Relaxed structures from a DFT study of a Si dangling bond (backed by three C) near the interface of SiO2 on the polar faces of 4H-SiC (model 3)

They can include metastable forms and reference structures, such as a clean host or a free molecule. Learned potentials proposed many of the starting structures, and made any amorphous part.

A reaction's end (C91H9O62Si119, charge +1), relaxed in HSE06:
281
Lattice="11.0972 0 0 -0.4268 11.089 0 -0.2774 0.1456 26.3739" pbc="T T T"
C 4.117 4.498 0.613
C 3.273 7.488 0.595
C 8.031 0.793 0.68
C 5.027 1.53 0.709
C 10.127 3.018 0.739
C 7.131 3.768 0.686
C 5.507 9.649 0.688
C 0.037 0.059 0.757
C 1.955 2.187 0.755
C 1.152 5.225 0.754
C 9.294 5.973 0.801
C 6.31 6.714 0.77
C 0.332 8.177 0.801
C 8.511 8.984 0.822
C 2.41 10.416 0.84
Si 3.711 2.755 1.242
Si 9.77 1.268 1.28
Si 6.735 2.031 1.314
Si 0.725 3.502 1.343
Si 8.845 4.247 1.326
Si 5.844 4.985 1.308
Si 2.864 5.744 1.27
Si 5.009 7.945 1.306
Si 4.185 10.888 1.286
Si -0.107 6.46 1.374
Si 8.027 7.209 1.353
Si 2.028 8.662 1.377
Si 10.228 9.451 1.412
Si 7.174 10.186 1.371
Si 1.624 0.548 1.627
C 9.728 1.28 3.206
C 6.726 2.025 3.204
C 3.721 2.765 3.171
C 0.746 3.503 3.237
C 8.853 4.241 3.222
C 5.857 4.984 3.2
C 2.883 5.734 3.184
C 8.015 7.22 3.239
C 5.008 7.944 3.204
C 7.165 10.166 3.245
C 4.167 10.891 3.203
C -0.099 6.463 3.259
C 2.04 8.669 3.266
C 10.176 9.43 3.29
C 1.614 0.547 3.419
Si 6.3 0.301 3.844
Si 8.438 2.513 3.835
Si 5.435 3.259 3.817
Si 2.457 4.006 3.828
Si 7.574 5.479 3.837
Si 4.582 6.219 3.831
Si 6.722 8.435 3.848
Si 3.345 1.052 3.884
Si 0.31 1.798 3.905
Si 10.563 4.74 3.86
Si 1.61 6.947 3.871
Si 9.725 7.7 3.879
Si 3.742 9.172 3.86
Si 0.768 9.889 3.943
Si 8.879 10.657 3.871
C 6.301 0.298 5.74
C 8.437 2.516 5.737
C 5.442 3.26 5.721
C 2.461 4.005 5.735
C 7.577 5.479 5.737
C 4.587 6.219 5.732
C 6.722 8.43 5.745
C 3.331 1.05 5.773
C 0.322 1.793 5.787
C 10.571 4.743 5.757
C 1.612 6.953 5.767
C 9.72 7.698 5.773
C 3.741 9.175 5.758
C 0.763 9.904 5.819
C 8.87 10.652 5.765
Si 6.723 2.027 6.341
Si 5.865 4.987 6.343
Si 1.613 0.558 6.394
Si 9.715 1.29 6.375
Si 3.741 2.78 6.363
Si 0.757 3.519 6.38
Si 8.863 4.247 6.351
Si 2.888 5.724 6.372
Si -0.096 6.468 6.384
Si 8.008 7.203 6.363
Si 5.015 7.938 6.366
Si 2.042 8.672 6.404
Si 10.146 9.419 6.402
Si 7.157 10.152 6.359
Si 4.172 10.896 6.374
C 6.72 2.023 8.23
C 8.87 4.252 8.24
C 5.864 4.988 8.238
C 7.158 10.144 8.25
C 1.609 0.56 8.292
C 9.72 1.288 8.255
C 3.733 2.779 8.25
C 0.76 3.519 8.276
C 2.885 5.726 8.269
C -0.089 6.478 8.282
C 8.016 7.205 8.257
C 5.012 7.934 8.261
C 2.037 8.677 8.297
C 10.15 9.425 8.296
C 4.163 10.892 8.259
Si 8.011 0.786 8.839
Si 7.156 3.757 8.826
Si 10.994 0.065 8.912
Si 4.999 1.537 8.854
Si 2.039 2.289 8.907
Si 10.145 3.012 8.87
Si 4.156 4.494 8.885
Si 1.183 5.244 8.908
Si 9.302 5.978 8.876
Si 6.309 6.712 8.861
Si 3.307 7.441 8.915
Si 0.332 8.199 8.936
Si 8.448 8.925 8.9
Si 5.446 9.66 8.871
Si 2.458 10.405 8.905
C 8.007 0.775 10.711
C 4.983 1.533 10.739
C 7.159 3.754 10.699
C -0.108 0.077 10.823
C 2.038 2.299 10.82
C 10.14 3.006 10.762
C 4.153 4.496 10.792
C 1.179 5.25 10.813
C 9.319 5.979 10.776
C 6.32 6.712 10.753
C 3.3 7.436 10.829
C 8.463 8.921 10.816
C 5.444 9.652 10.76
C 2.452 10.409 10.803
C 0.337 8.214 10.861
Si 6.713 2.01 11.238
Si 8.864 4.25 11.316
Si 5.885 4.982 11.308
Si 1.609 0.568 11.422
Si 9.671 1.295 11.395
Si 3.752 2.778 11.443
Si 0.736 3.528 11.405
Si 8.031 7.177 11.382
Si 5.022 7.922 11.376
Si 7.155 10.151 11.355
Si 4.167 10.89 11.375
Si 2.874 5.71 11.473
Si -0.081 6.485 11.459
Si 2.051 8.701 11.483
Si 10.161 9.455 11.489
C 6.697 1.973 13.044
C 8.88 4.223 13.173
C 5.849 4.946 13.152
C 7.143 10.161 13.229
C 1.61 0.609 13.307
C 9.626 1.291 13.326
C 0.695 3.54 13.289
C 8.105 7.359 13.275
C 5.039 7.88 13.252
C 4.183 10.878 13.263
C 3.765 2.771 13.43
C 2.873 5.683 13.439
C -0.063 6.499 13.384
C 2.084 8.729 13.421
C 10.194 9.517 13.451
Si 6.31 0.328 13.752
Si 0.246 1.811 13.832
Si 8.283 2.539 13.824
Si 6.719 8.457 13.81
Si 3.351 1.014 13.909
Si 5.574 3.203 13.856
Si 10.505 4.774 13.914
Si 4.635 6.143 13.88
Si 2.375 3.925 14.039
Si 7.426 4.873 14.022
Si 1.659 7.006 14.041
Si 9.796 7.78 13.992
Si 3.854 9.157 13.955
Si 8.79 10.669 13.98
H 7.881 6.579 14.058
Si 0.831 10.023 14.057
C 7.084 3.468 15.152
O 6.46 0.547 15.364
O 0.074 1.884 15.438
O 6.721 8.248 15.423
O 3.426 0.85 15.529
O 10.174 4.852 15.531
O 4.887 5.923 15.476
H 9.681 7.701 15.466
O 4.249 9.131 15.578
O 8.466 10.683 15.606
O 2.04 3.638 15.662
O 1.777 7.215 15.671
O 1.024 10.263 15.698
H 7.07 3.387 16.231
Si 7.12 11.098 16.437
Si 1 2.655 16.512
Si 5.573 8.729 16.471
Si 2.404 0.179 16.593
Si 10.512 4.898 17.119
Si 4.727 6.037 17.077
Si 1.872 6.771 17.231
O 6.324 9.933 17.246
O 1.697 1.456 17.317
O 7.913 1.189 17.451
O -0.009 3.435 17.5
O 0.608 5.869 17.479
O 3.19 5.89 17.47
O 5.252 7.519 17.483
O 5.516 4.842 17.788
O 2.726 10.547 17.809
O 9.335 5.517 18.038
O 1.833 7.855 18.42
Si 7.615 1.647 18.955
O 7.051 3.16 18.975
Si 5.747 4.088 19.202
O 10.525 7.66 19.424
Si 2.594 10.541 19.428
Si 9.633 6.293 19.464
O 4.489 3.17 19.628
O 6.539 0.67 19.675
Si 0.923 8.229 19.727
O 9.011 1.578 19.766
O 1.17 9.838 19.828
O 3.843 9.623 19.913
O 8.184 6.715 20.008
O 3.074 0.949 20.054
O 6.023 5.211 20.321
O 10.416 5.194 20.37
O 5.869 7.857 20.507
Si 3.859 2.184 20.762
Si 6.783 6.557 20.787
Si 4.782 8.935 21.038
O 1.371 7.636 21.172
Si 6.291 0.596 21.29
Si 9.071 1.67 21.376
O 5.038 1.535 21.662
O 5.599 10.155 21.738
O 2.943 3.062 21.75
O 9.447 3.167 21.793
Si 10.366 4.484 21.822
O 10.128 0.637 22.008
O 7.614 1.238 21.961
O 3.815 8.143 22.047
O 2.797 5.709 22.096
Si 2.476 7.285 22.305
O 0.709 4.141 22.43
O 7.12 6.377 22.36
Si 2.308 4.26 22.623
O 9.638 5.522 22.798
O 8.764 9.627 23.279
Si 8.253 5.987 23.434
Si 9.506 11.055 23.457
O 2.03 7.603 23.865
O -0.123 11.045 24.128
O 2.71 4.193 24.205
O 8.669 7.27 24.302
Si 8.073 8.735 24.436
O 9.022 0.822 24.47
O 7.747 4.92 24.506
O 6.467 8.629 24.542
O 5.271 4.118 24.626
O 7.149 2.433 24.677
O 3.974 9.107 24.7
O 5.957 11.109 24.684
O 4.079 6.402 24.773
Si 3.914 4.82 25.115
Si 3.177 7.731 25.058
Si 7.592 0.994 25.2
Si 6.752 3.877 25.206
Si 5.393 9.676 25.206
Si 0.825 0.403 25.577
O 1.366 1.973 25.731
O 8.557 9.412 25.813
O 1.744 10.56 25.808
H 4.757 1.658 25.985
H 9.884 3.187 26.016
H 0.82 5.364 26.031
H 6.051 6.861 26.05
H 9.047 6.138 26.086
H 0.054 8.333 26.078
